Relaxed structures from a DFT study of a vacancy of Mo beside a vacancy of Te in free-standing monolayer 2H-MoTe2

They can include metastable forms and reference structures, such as a clean host or a free molecule. Learned potentials proposed many of the starting structures, and made any amorphous part.

A slab (Mo35Te71, charge -1, net moment 3 μB), relaxed in r2SCAN+rVV10:
106
Lattice="21.2375 0 0 -10.6187 18.3922 0 0 0 20" pbc="T T F"
Te -1.709 5.176 8.114
Te 1.708 5.179 8.111
Te -5.263 17.347 8.136
Te 5.267 17.349 8.139
Te 7.015 2.051 8.218
Te 10.619 2.06 8.207
Te 14.223 2.051 8.218
Te 5.262 5.107 8.206
Te 8.83 5.106 8.216
Te 12.408 5.106 8.217
Te 15.975 5.106 8.207
Te -3.53 8.18 8.212
Te 0 8.235 8.201
Te 3.531 8.181 8.212
Te 7.072 8.171 8.202
Te 10.619 8.174 8.21
Te 14.166 8.17 8.202
Te -5.292 11.228 8.203
Te 5.293 11.231 8.202
Te 8.844 11.248 8.213
Te 12.395 11.246 8.211
Te -1.763 11.261 8.198
Te 1.765 11.262 8.198
Te -7.004 14.267 8.16
Te -3.516 14.307 8.212
Te 0.001 14.319 8.197
Te 3.519 14.308 8.212
Te 7.006 14.272 8.162
Te -1.767 17.39 8.21
Te 1.769 17.389 8.21
Te 3.299 2.079 8.331
Te 17.938 2.077 8.332
Te 10.619 14.353 8.255
Te -8.778 17.322 8.274
Te 8.79 17.329 8.288
Mo 10.62 0.021 9.999
Te 0.004 1.212 10.009
Mo 5.243 3.097 9.999
Mo 8.825 3.057 9.999
Mo 12.412 3.057 9.999
Mo 15.993 3.096 10.001
Mo -1.413 3.381 10.003
Mo 1.414 3.384 10.001
Mo -3.482 6.13 10
Mo 3.479 6.13 9.999
Mo 7.043 6.136 9.999
Mo 10.618 6.13 9.999
Mo 14.195 6.135 10
Mo 0.001 6.19 10
Mo -5.306 9.191 9.999
Mo -1.768 9.23 10
Mo 1.767 9.231 9.999
Mo 5.307 9.194 9.999
Mo 8.839 9.194 9.999
Mo 12.4 9.193 9.999
Mo -7.047 12.256 9.999
Mo -3.526 12.257 9.999
Mo 0.001 12.281 9.999
Mo 3.528 12.258 9.999
Mo 7.047 12.259 9.999
Mo 10.621 12.259 9.999
Mo -8.697 15.252 9.998
Mo -5.288 15.332 9.998
Mo -1.751 15.338 9.999
Mo 1.753 15.338 9.999
Mo 5.289 15.333 10
Mo 8.7 15.252 10.001
Mo -6.932 18.304 9.998
Mo 6.936 18.303 10.002
Mo -3.561 18.38 9.999
Mo 3.561 18.381 10
Te 3.3 2.078 11.668
Te 17.936 2.078 11.673
Te 10.621 14.353 11.743
Te -8.784 17.323 11.715
Te 8.781 17.323 11.725
Te 7.015 2.051 11.78
Te 10.619 2.06 11.791
Te 14.221 2.051 11.782
Te 5.262 5.107 11.791
Te 8.829 5.106 11.781
Te 12.407 5.107 11.781
Te 15.974 5.107 11.793
Te -3.531 8.181 11.788
Te 0 8.237 11.798
Te 3.531 8.182 11.786
Te 7.072 8.171 11.796
Te 10.619 8.174 11.788
Te 14.166 8.17 11.797
Te -5.292 11.229 11.795
Te 5.293 11.23 11.795
Te 8.844 11.248 11.785
Te 12.395 11.246 11.786
Te -1.763 11.261 11.801
Te 1.765 11.262 11.8
Te -7.004 14.268 11.836
Te -3.517 14.307 11.786
Te 0.001 14.319 11.801
Te 3.518 14.307 11.787
Te 7.005 14.27 11.838
Te -1.768 17.389 11.788
Te 1.769 17.389 11.789
Te -1.709 5.179 11.889
Te 1.71 5.181 11.889
Te -5.264 17.347 11.861
Te 5.264 17.348 11.862

A slab (Mo35Te71, charge -1, net moment 1 μB), relaxed in r2SCAN+rVV10:
106
Lattice="21.2375 0 0 -10.6187 18.3922 0 0 0 20" pbc="T T F"
Te 3.566 2.039 8.112
Te 1.772 5.133 8.128
Te -1.762 5.168 8.094
Te -7.05 14.302 8.149
Te 7.034 14.288 8.142
Te 7.098 2.039 8.197
Te 10.62 2.046 8.22
Te 14.149 2.032 8.196
Te 17.691 2.01 8.155
Te 8.85 5.113 8.198
Te 12.399 5.109 8.203
Te -3.542 8.219 8.177
Te 3.541 8.212 8.173
Te 7.077 8.177 8.198
Te 10.621 8.179 8.228
Te 14.165 8.176 8.197
Te 5.3 11.242 8.226
Te 8.842 11.249 8.206
Te 12.395 11.248 8.207
Te -5.307 11.252 8.225
Te -1.768 11.259 8.19
Te 1.76 11.256 8.19
Te -3.542 14.322 8.21
Te -0.007 14.311 8.215
Te 3.528 14.31 8.209
Te 10.625 14.316 8.235
Te -5.334 17.384 8.226
Te -1.771 17.374 8.194
Te 1.76 17.372 8.199
Te 5.297 17.35 8.197
Te 5.275 5.11 8.282
Te 15.976 5.106 8.275
Te 0.004 8.158 8.283
Te -8.978 17.416 8.355
Te 8.936 17.384 8.353
Mo 7.104 0.004 10
Mo 3.543 0.107 9.999
Te 0.002 1.798 9.983
Mo 5.311 2.976 10.001
Mo 15.924 2.982 10
Mo 8.842 3.079 10.001
Mo 12.401 3.068 10.001
Mo 2.105 3.259 10
Mo 19.154 3.347 9.999
Mo 0 6.006 10
Mo 10.622 6.113 10.001
Mo -3.436 6.227 10.001
Mo 3.442 6.226 10.001
Mo 7.109 6.153 10.001
Mo 14.147 6.15 10.001
Mo -5.307 9.189 10.001
Mo -1.821 9.243 10.001
Mo 1.826 9.242 10.001
Mo 5.303 9.178 10.001
Mo 8.828 9.212 10.001
Mo 12.414 9.209 10.001
Mo 10.619 12.246 10
Mo -7.083 12.3 10.001
Mo -3.517 12.28 10.001
Mo -0.004 12.257 10.001
Mo 3.51 12.27 10.001
Mo 7.075 12.291 10
Mo 8.734 15.221 9.998
Mo -8.746 15.27 9.999
Mo -5.338 15.315 10
Mo -1.776 15.348 10.001
Mo 1.764 15.34 10
Mo 5.319 15.311 9.999
Mo -0.007 18.379 10.001
Mo 3.521 18.383 10
Mo 7.023 18.388 9.998
Te -8.981 17.419 11.64
Te 8.938 17.387 11.64
Te 5.274 5.109 11.72
Te 15.976 5.106 11.726
Te 0.004 8.157 11.718
Te 7.097 2.039 11.805
Te 10.62 2.046 11.782
Te 14.149 2.032 11.804
Te 17.693 2.008 11.844
Te 8.85 5.113 11.805
Te 12.399 5.109 11.8
Te -3.542 8.219 11.825
Te 3.541 8.212 11.829
Te 7.077 8.177 11.805
Te 10.621 8.18 11.774
Te 14.165 8.176 11.805
Te 5.301 11.242 11.776
Te 8.842 11.25 11.795
Te 12.394 11.249 11.795
Te -5.307 11.253 11.776
Te -1.768 11.259 11.811
Te 1.76 11.256 11.812
Te -3.543 14.323 11.791
Te -0.007 14.311 11.786
Te 3.529 14.311 11.791
Te 10.625 14.318 11.763
Te -5.336 17.385 11.773
Te -1.771 17.374 11.807
Te 1.761 17.372 11.802
Te 5.298 17.351 11.802
Te 3.564 2.038 11.888
Te 1.771 5.132 11.872
Te -1.761 5.166 11.906
Te -7.051 14.303 11.85
Te 7.035 14.289 11.857

A slab (Mo35Te71, charge -1, net moment 5 μB), relaxed in r2SCAN+rVV10:
106
Lattice="21.2375 0 0 -10.6187 18.3922 0 0 0 20" pbc="T T F"
Te -1.765 5.147 8.116
Te 1.765 5.146 8.116
Te 3.541 2.004 8.161
Te 7.083 2.039 8.201
Te 10.619 2.045 8.207
Te 14.155 2.039 8.2
Te 17.698 2.004 8.161
Te 5.278 5.108 8.247
Te 8.844 5.11 8.205
Te 12.394 5.11 8.205
Te 15.96 5.108 8.247
Te -3.544 8.202 8.187
Te 3.545 8.202 8.187
Te 7.079 8.179 8.201
Te 10.619 8.178 8.213
Te 14.159 8.179 8.201
Te -5.301 11.243 8.208
Te -1.765 11.248 8.194
Te 1.765 11.248 8.194
Te 5.302 11.243 8.207
Te 8.847 11.252 8.209
Te 12.391 11.251 8.208
Te -7.055 14.298 8.184
Te -3.531 14.304 8.206
Te 0 14.305 8.206
Te 3.531 14.304 8.206
Te 7.055 14.298 8.183
Te 10.619 14.334 8.215
Te -5.289 17.353 8.189
Te -1.764 17.37 8.2
Te 1.764 17.37 8.2
Te 5.289 17.353 8.187
Te 0 8.161 8.258
Te -8.856 17.379 8.262
Te 8.856 17.379 8.262
Te 0.002 1.708 10.005
Mo 5.308 3.017 9.999
Mo 15.93 3.017 9.999
Mo 8.847 3.065 9.999
Mo 12.391 3.065 9.999
Mo 2.041 3.292 10.001
Mo 19.199 3.292 10
Mo 0 6.042 10
Mo 7.083 6.145 9.999
Mo 10.619 6.126 9.999
Mo 14.155 6.145 9.999
Mo -3.47 6.191 9.999
Mo 3.47 6.191 10
Mo -5.308 9.196 9.999
Mo -1.805 9.225 9.999
Mo 1.805 9.225 9.999
Mo 5.308 9.196 9.999
Mo 8.842 9.204 9.999
Mo 12.396 9.204 9.999
Mo -7.064 12.266 9.999
Mo -3.523 12.262 9.999
Mo 0 12.258 9.999
Mo 3.523 12.262 9.998
Mo 7.064 12.267 9.998
Mo 10.619 12.275 9.999
Mo -8.796 15.284 9.999
Mo -5.304 15.322 9.999
Mo -1.764 15.331 9.998
Mo 1.765 15.331 9.998
Mo 5.304 15.323 9.998
Mo 8.796 15.283 9.999
Mo -7.007 18.381 9.999
Mo -3.526 18.384 9.999
Mo 0 18.39 9.998
Mo 3.527 18.384 9.998
Mo 7.007 18.379 9.999
Te 0 8.162 11.741
Te -8.855 17.377 11.738
Te 8.855 17.378 11.737
Te 3.542 2.004 11.839
Te 7.084 2.038 11.797
Te 10.619 2.045 11.79
Te 14.154 2.038 11.797
Te 17.697 2.003 11.837
Te 5.278 5.108 11.752
Te 8.844 5.11 11.793
Te 12.394 5.11 11.793
Te 15.959 5.108 11.751
Te -3.545 8.203 11.811
Te 3.545 8.203 11.812
Te 7.079 8.179 11.797
Te 10.619 8.178 11.785
Te 14.159 8.179 11.797
Te -5.301 11.243 11.79
Te -1.765 11.249 11.804
Te 1.765 11.249 11.804
Te 5.302 11.244 11.79
Te 8.847 11.252 11.788
Te 12.391 11.251 11.789
Te -7.054 14.298 11.814
Te -3.531 14.304 11.791
Te 0 14.305 11.791
Te 3.531 14.305 11.791
Te 7.055 14.298 11.814
Te 10.619 14.333 11.783
Te -5.288 17.353 11.809
Te -1.763 17.369 11.797
Te 1.764 17.369 11.797
Te 5.288 17.353 11.809
Te -1.765 5.148 11.884
Te 1.765 5.147 11.884

A slab (Mo35Te71, charge -1, net moment 1 μB), relaxed in r2SCAN+rVV10:
106
Lattice="21.2375 0 0 -10.6187 18.3922 0 0 0 20" pbc="T T F"
Te 3.534 2.063 8.143
Te 17.707 2.065 8.143
Te -1.783 5.199 8.106
Te 1.785 5.198 8.107
Te -7.013 14.257 8.13
Te 7.015 14.257 8.129
Te 7.068 2.05 8.224
Te 10.62 2.057 8.242
Te 14.172 2.05 8.223
Te 5.292 5.124 8.249
Te 8.845 5.114 8.242
Te 12.395 5.114 8.242
Te 15.948 5.125 8.248
Te -3.543 8.215 8.213
Te 0.001 8.213 8.241
Te 3.545 8.214 8.213
Te 7.078 8.177 8.234
Te 14.162 8.177 8.234
Te 8.839 11.236 8.241
Te 12.4 11.236 8.241
Te -1.764 11.267 8.217
Te 1.767 11.266 8.218
Te -3.528 14.315 8.232
Te 0.002 14.321 8.23
Te 3.53 14.315 8.232
Te -5.326 17.354 8.193
Te -1.769 17.386 8.221
Te 1.773 17.386 8.221
Te 5.328 17.354 8.191
Te 10.62 8.178 8.265
Te -5.301 11.239 8.251
Te 5.303 11.239 8.252
Te 10.62 14.3 8.28
Te -8.952 17.303 8.294
Te 8.953 17.303 8.289
Te 0.003 1.931 8.578
Mo 3.543 0.036 9.949
Mo 17.697 0.035 9.947
Mo -1.816 3.244 9.891
Mo 1.822 3.241 9.891
Mo 10.62 0.006 10.023
Mo 5.271 3.046 10.001
Mo 15.968 3.047 10
Mo 8.833 3.069 10.029
Mo 12.407 3.068 10.029
Mo 0.001 6.101 9.974
Mo 7.077 6.145 10.032
Mo 10.619 6.119 10.041
Mo 14.163 6.146 10.032
Mo -3.478 6.182 10.006
Mo 3.48 6.181 10.007
Mo -1.79 9.236 10.016
Mo 1.793 9.235 10.017
Mo 5.307 9.185 10.033
Mo 8.826 9.201 10.042
Mo 12.414 9.201 10.041
Mo 15.932 9.185 10.033
Mo 10.62 12.219 10.03
Mo -7.069 12.291 10.03
Mo -3.518 12.273 10.027
Mo 0.001 12.272 10.023
Mo 3.521 12.273 10.026
Mo 7.072 12.292 10.03
Mo -8.663 15.211 9.995
Mo 8.665 15.213 9.993
Mo -5.337 15.308 10.007
Mo -1.764 15.35 10.02
Mo 1.768 15.35 10.02
Mo 5.34 15.309 10.006
Mo -3.557 18.387 10.006
Mo 3.56 18.389 10.006
Te 9.04 17.427 11.546
Te -9.034 17.424 11.553
Te 10.619 14.341 11.731
Te 7.037 2.039 11.803
Te 10.62 2.05 11.814
Te 14.204 2.04 11.803
Te 3.413 2.06 11.762
Te 17.828 2.061 11.759
Te -1.729 5.116 11.813
Te 1.732 5.115 11.813
Te 5.264 5.105 11.778
Te 8.835 5.105 11.829
Te 12.404 5.105 11.829
Te 15.976 5.106 11.778
Te -3.523 8.189 11.825
Te 0.002 8.169 11.765
Te 3.526 8.189 11.826
Te 7.068 8.172 11.84
Te 10.62 8.178 11.821
Te 14.171 8.172 11.84
Te -5.298 11.245 11.811
Te 5.3 11.245 11.811
Te 8.839 11.25 11.83
Te 12.4 11.25 11.83
Te -1.761 11.258 11.828
Te 1.764 11.258 11.828
Te -3.538 14.328 11.804
Te 0.002 14.324 11.813
Te 3.542 14.329 11.804
Te -5.372 17.383 11.781
Te -1.784 17.39 11.812
Te 1.788 17.39 11.811
Te 5.375 17.384 11.78
Te -7.027 14.295 11.894
Te 7.03 14.296 11.893

A slab (Mo35Te71, charge -1, net moment 1 μB), relaxed in HSE06:
106
Lattice="21.0747 0 0 -10.5374 18.2512 0 0 0 20" pbc="T T F"
Te -1.692 5.169 8.113
Te 1.693 5.169 8.113
Te 6.951 2.034 8.226
Te 10.538 2.037 8.212
Te 14.125 2.034 8.227
Te 5.212 5.059 8.209
Te 8.758 5.055 8.227
Te 12.318 5.055 8.227
Te 15.864 5.06 8.208
Te -3.506 8.127 8.224
Te 3.506 8.128 8.224
Te 7.012 8.094 8.214
Te 10.538 8.084 8.206
Te 14.063 8.094 8.214
Te 0 8.198 8.2
Te -5.257 11.148 8.199
Te 5.257 11.148 8.199
Te 8.771 11.124 8.225
Te 12.304 11.124 8.225
Te -1.756 11.19 8.21
Te 1.756 11.19 8.21
Te 10.537 14.136 8.177
Te -7.009 14.176 8.222
Te -3.509 14.203 8.217
Te 0 14.22 8.203
Te 3.509 14.203 8.218
Te 7.009 14.175 8.221
Te -5.255 17.222 8.152
Te 5.255 17.222 8.152
Te -1.766 17.256 8.225
Te 1.767 17.256 8.224
Te -8.789 17.176 8.263
Te 8.788 17.174 8.263
Te 3.247 2.048 8.352
Te 17.828 2.048 8.353
Mo 10.538 0.022 10
Te 0.001 1.254 9.999
Mo 8.757 3.022 10
Mo 12.318 3.022 10
Mo 5.19 3.072 10
Mo 15.886 3.073 10
Mo -1.392 3.401 10
Mo 1.395 3.401 10
Mo -3.458 6.087 10
Mo 3.458 6.087 10
Mo 6.976 6.071 10
Mo 10.538 6.071 10
Mo 14.1 6.072 10
Mo 0 6.181 10
Mo -5.268 9.136 10
Mo 5.268 9.136 10
Mo 8.782 9.086 10
Mo 12.293 9.087 10
Mo -1.75 9.171 10
Mo 1.751 9.171 10
Mo -6.992 12.136 9.999
Mo 6.992 12.136 10
Mo 10.538 12.146 10
Mo -3.518 12.171 9.999
Mo 0 12.204 10
Mo 3.518 12.17 10
Mo 8.82 15.1 9.999
Mo 12.253 15.102 10
Mo -5.253 15.235 9.999
Mo -1.748 15.216 10
Mo 1.748 15.216 10
Mo 5.253 15.235 10
Mo -6.969 18.114 9.999
Mo 6.969 18.113 10
Mo -3.557 18.243 10
Mo 3.557 18.242 10
Te 3.247 2.048 11.647
Te 17.829 2.048 11.647
Te -8.789 17.176 11.736
Te 8.788 17.174 11.736
Te 6.951 2.034 11.773
Te 10.538 2.037 11.787
Te 14.125 2.034 11.772
Te 5.212 5.059 11.791
Te 8.758 5.055 11.773
Te 12.318 5.055 11.772
Te 15.863 5.06 11.791
Te -3.506 8.128 11.776
Te 3.506 8.128 11.776
Te 7.012 8.094 11.786
Te 10.538 8.084 11.793
Te 14.063 8.094 11.785
Te 0 8.198 11.799
Te -5.257 11.148 11.8
Te 5.257 11.148 11.801
Te 8.771 11.124 11.774
Te 12.304 11.124 11.774
Te -1.756 11.19 11.789
Te 1.756 11.19 11.789
Te 10.537 14.136 11.822
Te -7.009 14.176 11.777
Te -3.509 14.203 11.782
Te 0 14.22 11.797
Te 3.509 14.203 11.782
Te 7.009 14.175 11.778
Te -5.255 17.222 11.847
Te 5.255 17.222 11.847
Te -1.766 17.256 11.775
Te 1.767 17.256 11.775
Te -1.692 5.169 11.887
Te 1.693 5.169 11.887

A slab (Mo35Te71, charge -1, net moment 3 μB), relaxed in HSE06:
106
Lattice="21.0747 0 0 -10.5374 18.2512 0 0 0 20" pbc="T T F"
Te -1.696 5.14 8.126
Te 1.69 5.152 8.107
Te -5.213 17.202 8.122
Te 6.967 2.028 8.217
Te 10.542 2.038 8.214
Te 14.119 2.028 8.237
Te 5.224 5.067 8.201
Te 8.765 5.061 8.223
Te 12.316 5.059 8.231
Te 15.854 5.059 8.223
Te -3.505 8.11 8.228
Te 3.504 8.117 8.218
Te 7.019 8.104 8.206
Te 10.538 8.104 8.217
Te 14.058 8.099 8.213
Te -0.002 8.178 8.205
Te -5.251 11.134 8.21
Te 5.253 11.14 8.212
Te -1.75 11.172 8.206
Te 1.752 11.175 8.206
Te 8.772 11.153 8.222
Te 12.3 11.15 8.22
Te -6.945 14.146 8.152
Te -3.486 14.188 8.214
Te 0.003 14.206 8.204
Te 3.494 14.196 8.226
Te 6.949 14.158 8.179
Te -8.677 17.156 8.207
Te 5.239 17.208 8.156
Te -1.751 17.251 8.216
Te 1.761 17.252 8.225
Te 3.271 2.064 8.324
Te 10.527 14.229 8.266
Te 17.804 2.056 8.369
Te 8.781 17.205 8.388
Mo 10.537 0.019 10.001
Te 0 1.208 9.998
Mo 8.76 3.025 9.996
Mo 12.315 3.025 10.005
Mo 5.208 3.074 9.984
Mo 15.868 3.074 10.017
Mo -1.394 3.371 10.015
Mo 1.394 3.371 9.985
Mo -3.456 6.075 10.009
Mo 3.456 6.075 9.991
Mo 6.987 6.084 9.994
Mo 10.537 6.078 10
Mo 14.088 6.084 10.007
Mo 0 6.157 10
Mo 5.269 9.117 9.998
Mo 8.771 9.114 10
Mo 12.304 9.114 10.001
Mo 15.805 9.117 10.003
Mo -1.752 9.158 10.002
Mo 1.752 9.158 9.998
Mo -6.992 12.158 9.996
Mo -3.501 12.158 9.998
Mo 0 12.185 10
Mo 3.501 12.158 10.002
Mo 6.991 12.158 10.004
Mo 10.538 12.15 10
Mo -8.624 15.123 9.98
Mo 8.624 15.121 10.02
Mo -5.247 15.207 9.986
Mo -1.738 15.214 9.997
Mo 1.738 15.214 10.004
Mo 5.247 15.206 10.014
Mo -6.876 18.15 9.968
Mo 6.875 18.149 10.032
Mo -3.539 18.232 9.992
Mo 3.539 18.232 10.009
Te 3.271 2.056 11.631
Te -8.783 17.207 11.612
Te 17.805 2.064 11.676
Te 10.547 14.229 11.734
Te 6.956 2.028 11.764
Te 10.533 2.039 11.787
Te 14.109 2.028 11.783
Te 5.221 5.059 11.778
Te 8.759 5.06 11.77
Te 12.31 5.061 11.778
Te 15.851 5.067 11.8
Te -3.504 8.117 11.783
Te 3.505 8.11 11.773
Te 7.017 8.099 11.788
Te 10.537 8.104 11.783
Te 14.056 8.104 11.795
Te 0.002 8.178 11.796
Te -5.253 11.141 11.789
Te 5.251 11.134 11.791
Te -1.752 11.175 11.794
Te 1.75 11.171 11.794
Te 8.775 11.15 11.781
Te 12.303 11.153 11.778
Te 6.945 14.145 11.848
Te -6.95 14.159 11.821
Te -3.494 14.196 11.774
Te -0.004 14.206 11.797
Te 3.486 14.188 11.787
Te -5.239 17.209 11.844
Te 8.677 17.156 11.791
Te -1.761 17.252 11.776
Te 1.751 17.251 11.785
Te 1.696 5.139 11.874
Te -1.69 5.151 11.893
Te 5.213 17.202 11.879

A slab (Mo35Te71, charge -1, net moment 5 μB), relaxed in HSE06:
106
Lattice="21.0747 0 0 -10.5374 18.2512 0 0 0 20" pbc="T T F"
Te -1.75 5.119 8.114
Te 1.75 5.118 8.115
Te 3.513 1.977 8.184
Te 7.028 2.016 8.208
Te 10.537 2.026 8.214
Te 14.046 2.015 8.207
Te 17.562 1.977 8.183
Te 8.775 5.065 8.211
Te 12.3 5.065 8.211
Te -3.516 8.143 8.191
Te 3.517 8.142 8.191
Te 7.025 8.11 8.205
Te 10.537 8.108 8.219
Te 14.05 8.111 8.205
Te -5.259 11.152 8.215
Te -1.751 11.163 8.198
Te 1.751 11.163 8.198
Te 5.259 11.152 8.215
Te 8.777 11.158 8.214
Te 12.298 11.158 8.215
Te -6.997 14.183 8.19
Te -3.502 14.19 8.213
Te 0 14.192 8.214
Te 3.502 14.19 8.213
Te 6.998 14.183 8.19
Te 10.538 14.212 8.218
Te -5.238 17.208 8.189
Te -1.748 17.232 8.208
Te 1.748 17.232 8.208
Te 5.238 17.208 8.188
Te 5.233 5.068 8.256
Te 15.842 5.068 8.255
Te 0 8.102 8.269
Te -8.78 17.235 8.276
Te 8.78 17.235 8.275
Te -0.001 1.68 10.004
Mo 5.273 2.993 10
Mo 8.778 3.035 9.998
Mo 12.297 3.034 9.998
Mo 15.802 2.993 9.999
Mo 2.012 3.288 10.001
Mo 19.062 3.29 10.001
Mo 0 5.998 10.001
Mo 7.029 6.094 9.998
Mo 10.537 6.071 9.997
Mo 14.046 6.094 9.997
Mo -3.44 6.151 9.999
Mo 3.44 6.151 9.999
Mo 5.269 9.12 9.998
Mo 8.773 9.127 9.997
Mo 12.302 9.127 9.997
Mo 15.805 9.121 9.998
Mo -1.796 9.16 9.999
Mo 1.796 9.16 9.999
Mo -7.009 12.167 9.998
Mo -3.494 12.166 9.998
Mo 0 12.161 9.999
Mo 3.495 12.166 9.998
Mo 7.009 12.167 9.997
Mo 10.538 12.173 9.997
Mo -8.729 15.151 9.999
Mo -5.259 15.202 10
Mo -1.75 15.209 9.999
Mo 1.751 15.209 9.999
Mo 5.259 15.202 9.999
Mo 8.73 15.15 9.998
Mo -6.936 18.21 10.002
Mo -3.499 18.233 10
Mo 0 18.246 9.999
Mo 3.499 18.233 9.999
Mo 6.937 18.209 10.001
Te 5.234 5.069 11.742
Te 15.841 5.069 11.741
Te 0 8.104 11.73
Te -8.779 17.232 11.727
Te 8.78 17.232 11.726
Te 3.515 1.978 11.819
Te 7.03 2.016 11.79
Te 10.538 2.026 11.783
Te 14.046 2.016 11.79
Te 17.56 1.977 11.818
Te 8.775 5.065 11.784
Te 12.3 5.065 11.784
Te -3.517 8.143 11.806
Te 3.518 8.143 11.806
Te 7.025 8.111 11.789
Te 10.537 8.109 11.775
Te 14.05 8.111 11.789
Te -5.26 11.152 11.781
Te -1.751 11.163 11.799
Te 1.752 11.163 11.799
Te 5.26 11.152 11.781
Te 8.778 11.158 11.78
Te 12.297 11.157 11.78
Te -6.997 14.181 11.807
Te -3.502 14.189 11.785
Te 0 14.191 11.784
Te 3.502 14.189 11.785
Te 6.998 14.182 11.807
Te 10.537 14.21 11.777
Te -5.236 17.207 11.812
Te -1.747 17.231 11.791
Te 1.748 17.231 11.79
Te 5.236 17.207 11.811
Te -1.752 5.121 11.886
Te 1.751 5.12 11.886

A slab (Mo35Te71, charge -1, net moment 1 μB), relaxed in HSE06:
106
Lattice="21.0747 0 0 -10.5374 18.2512 0 0 0 20" pbc="T T F"
Te -1.688 5.147 8.119
Te 1.696 5.149 8.114
Te -5.234 17.221 8.149
Te 5.223 17.211 8.142
Te 6.965 2.033 8.226
Te 10.539 2.04 8.214
Te 14.118 2.031 8.23
Te 5.223 5.063 8.211
Te 8.764 5.062 8.228
Te 12.317 5.061 8.227
Te 15.859 5.059 8.211
Te -3.504 8.116 8.224
Te 3.505 8.115 8.224
Te 7.017 8.1 8.211
Te 10.54 8.1 8.213
Te 14.061 8.1 8.214
Te 0 8.182 8.203
Te -5.253 11.143 8.206
Te 5.248 11.136 8.203
Te 8.772 11.144 8.227
Te 12.304 11.145 8.223
Te -1.755 11.178 8.211
Te 1.75 11.176 8.207
Te -6.978 14.171 8.2
Te -3.499 14.198 8.219
Te -0.003 14.209 8.203
Te 3.493 14.194 8.223
Te 6.961 14.151 8.185
Te 10.537 14.19 8.223
Te -1.759 17.252 8.223
Te 1.754 17.252 8.22
Te 3.276 2.057 8.347
Te 17.819 2.053 8.348
Te -8.75 17.202 8.274
Te 8.727 17.168 8.295
Mo 10.537 0.021 10.001
Te 0.029 1.212 10
Mo 8.763 3.027 10.001
Mo 12.317 3.027 10.001
Mo 5.21 3.075 10.001
Mo 15.881 3.071 10.001
Mo -1.382 3.369 10
Mo 1.407 3.376 10
Mo -3.455 6.075 10.001
Mo 3.459 6.075 10
Mo 6.985 6.082 10.001
Mo 10.542 6.079 10.001
Mo 14.095 6.078 10.001
Mo 0.005 6.162 10
Mo -5.265 9.126 10.002
Mo 5.269 9.122 10
Mo 8.776 9.103 10.001
Mo 12.3 9.107 10.001
Mo -1.751 9.158 10.001
Mo 1.75 9.16 10
Mo -6.989 12.148 10.001
Mo 6.98 12.146 10
Mo -3.51 12.165 10.002
Mo 0 12.191 10.001
Mo 3.505 12.156 10
Mo 10.541 12.155 10.001
Mo -8.72 15.138 10.001
Mo 8.693 15.096 10
Mo -5.242 15.229 10.001
Mo -1.742 15.213 10.001
Mo 1.736 15.215 10.001
Mo 5.248 15.22 10
Mo -6.922 18.138 10.001
Mo 6.896 18.138 10.001
Mo -3.539 18.242 10.001
Mo 3.537 18.233 10.001
Te 3.276 2.057 11.654
Te 17.819 2.053 11.653
Te -8.752 17.202 11.727
Te 8.727 17.167 11.706
Te 6.965 2.034 11.776
Te 10.54 2.04 11.788
Te 14.118 2.031 11.771
Te 5.223 5.063 11.79
Te 8.764 5.062 11.774
Te 12.317 5.061 11.775
Te 15.859 5.059 11.791
Te -3.504 8.115 11.778
Te 3.505 8.115 11.776
Te 7.017 8.1 11.79
Te 10.539 8.1 11.789
Te 14.061 8.1 11.789
Te 0.001 8.182 11.798
Te -5.253 11.143 11.797
Te 5.248 11.136 11.797
Te 8.772 11.144 11.774
Te 12.304 11.145 11.779
Te -1.754 11.178 11.791
Te 1.751 11.176 11.794
Te -6.978 14.172 11.802
Te -3.499 14.198 11.784
Te -0.002 14.209 11.799
Te 3.494 14.194 11.778
Te 6.962 14.151 11.816
Te 10.536 14.191 11.777
Te -1.759 17.253 11.779
Te 1.754 17.252 11.781
Te -1.688 5.146 11.882
Te 1.696 5.149 11.886
Te -5.234 17.221 11.853
Te 5.223 17.211 11.859
